Relaxed point defects in LuBO3 (R-3c)

Each is one defect in a periodic cell, named by the atoms that it adds and removes. Nearby atoms may have rearranged, and its site needn't be the most stable one. Unless it was free, the lattice is the bulk crystal's, which may come from another functional.

One O vacancy (B22Lu22O65), relaxed in r2SCAN:
109
Lattice="-2.4574 -1.4188 10.7705 -9.8296 2.8376 -5.3852 4.9148 -8.5127 -16.1557" pbc="T T T"
O -0.747 -6.868 -17.49
B -4.718 -5.675 -17.503
O -5.471 -4.5 -17.465
O 3.146 -8.278 -14.808
B -2.456 -7.093 -14.799
O 1.075 -7.088 -14.821
B 2.451 -7.087 -14.815
O -1.776 -5.894 -14.817
O -4.23 -4.013 -14.76
O -6.301 -2.834 -14.804
Lu -0.001 -5.672 -13.468
Lu -4.925 -5.674 -13.448
O 1.39 -8.508 -12.12
O -0.684 -7.314 -12.118
O -3.149 -5.451 -12.112
O 1.791 -5.47 -12.133
B -2.46 -4.257 -12.115
O -1.081 -4.254 -12.123
O -6.005 -4.244 -12.111
O -3.146 -3.062 -12.109
Lu -2.462 -7.099 -10.769
Lu 2.508 -7.108 -10.785
Lu -4.913 -2.822 -10.768
O 3.144 -8.751 -9.423
O -4.228 -6.864 -9.412
O 0.71 -6.869 -9.45
O -6.29 -5.667 -9.444
B -4.912 -5.668 -9.431
O -1.367 -5.687 -9.427
B 0.013 -5.68 -9.443
O -4.221 -4.476 -9.433
O 0.689 -4.479 -9.438
O -6.684 -2.609 -9.422
B -7.376 -1.417 -9.428
Lu -0.012 -8.489 -8.086
Lu -7.372 -4.263 -8.08
Lu -2.457 -4.269 -8.076
O -8.074 0.22 -6.751
O 1.758 -8.277 -6.738
B -2.511 -7.095 -6.73
O -1.13 -7.085 -6.737
B 2.447 -7.083 -6.733
O -3.213 -5.907 -6.738
O 1.751 -5.894 -6.739
O -5.597 -4.036 -6.741
O -0.694 -4.015 -6.726
O -8.445 -2.836 -6.725
B -4.909 -2.84 -6.738
O -3.532 -2.832 -6.745
B -0.003 -2.82 -6.725
O -5.602 -1.648 -6.732
Lu 2.446 -9.922 -5.398
Lu -5.001 -5.707 -5.401
Lu -0.016 -5.676 -5.391
Lu -7.366 -1.402 -5.384
Lu -2.476 -1.409 -5.384
O -1.784 -5.449 -4.053
O -3.873 -4.284 -4.079
B -2.493 -4.267 -4.062
O -9.146 -1.198 -4.05
O -9.14 1.185 -4.09
O 0.685 -7.313 -4.043
O 1.074 -4.257 -4.049
B -7.383 -4.241 -4.018
O -1.815 -3.065 -4.037
O -6.697 -3.048 -4.035
O -4.267 -1.186 -4.045
O -6.326 0.035 -4.004
B -4.946 0.015 -4.02
Lu -0.023 -2.851 -2.701
Lu -4.915 -2.848 -2.703
Lu -7.451 1.454 -2.677
O -0.697 -4.499 -1.35
O -8.069 -2.605 -1.352
O -3.156 -2.603 -1.351
B -2.464 -1.41 -1.354
O -1.086 -1.418 -1.354
O -3.148 -0.213 -1.353
O -10.392 1.668 -1.385
B 0.006 -5.685 -1.348
B -7.371 -1.417 -1.35
O -5.994 -1.43 -1.348
O -8.056 -0.219 -1.341
Lu -2.468 -4.251 -0.002
Lu -9.83 0.016 0.004
Lu -4.919 -0.008 -0.002
O -6.281 -2.821 1.345
O -1.38 -2.837 1.34
B -0.003 -2.843 1.321
O -9.141 -1.643 1.341
O -4.224 -4.032 1.36
B -4.901 -2.829 1.359
O -4.202 -1.641 1.361
O -6.678 0.229 1.355
O -8.749 1.415 1.373
Lu -0.012 -5.666 2.69
Lu -7.374 -1.418 2.694
Lu -2.413 -1.406 2.707
O -1.082 -4.239 4.036
O -5.601 -1.183 4.04
B -9.84 -0.007 4.036
B -4.907 0.008 4.037
O -10.523 1.19 4.041
O -3.142 -3.04 4.055
O -8.461 -0.013 4.051
O -1.784 -2.622 6.727
O -3.848 -1.419 6.741
B -2.47 -1.427 6.736
O -6.695 -0.221 6.741
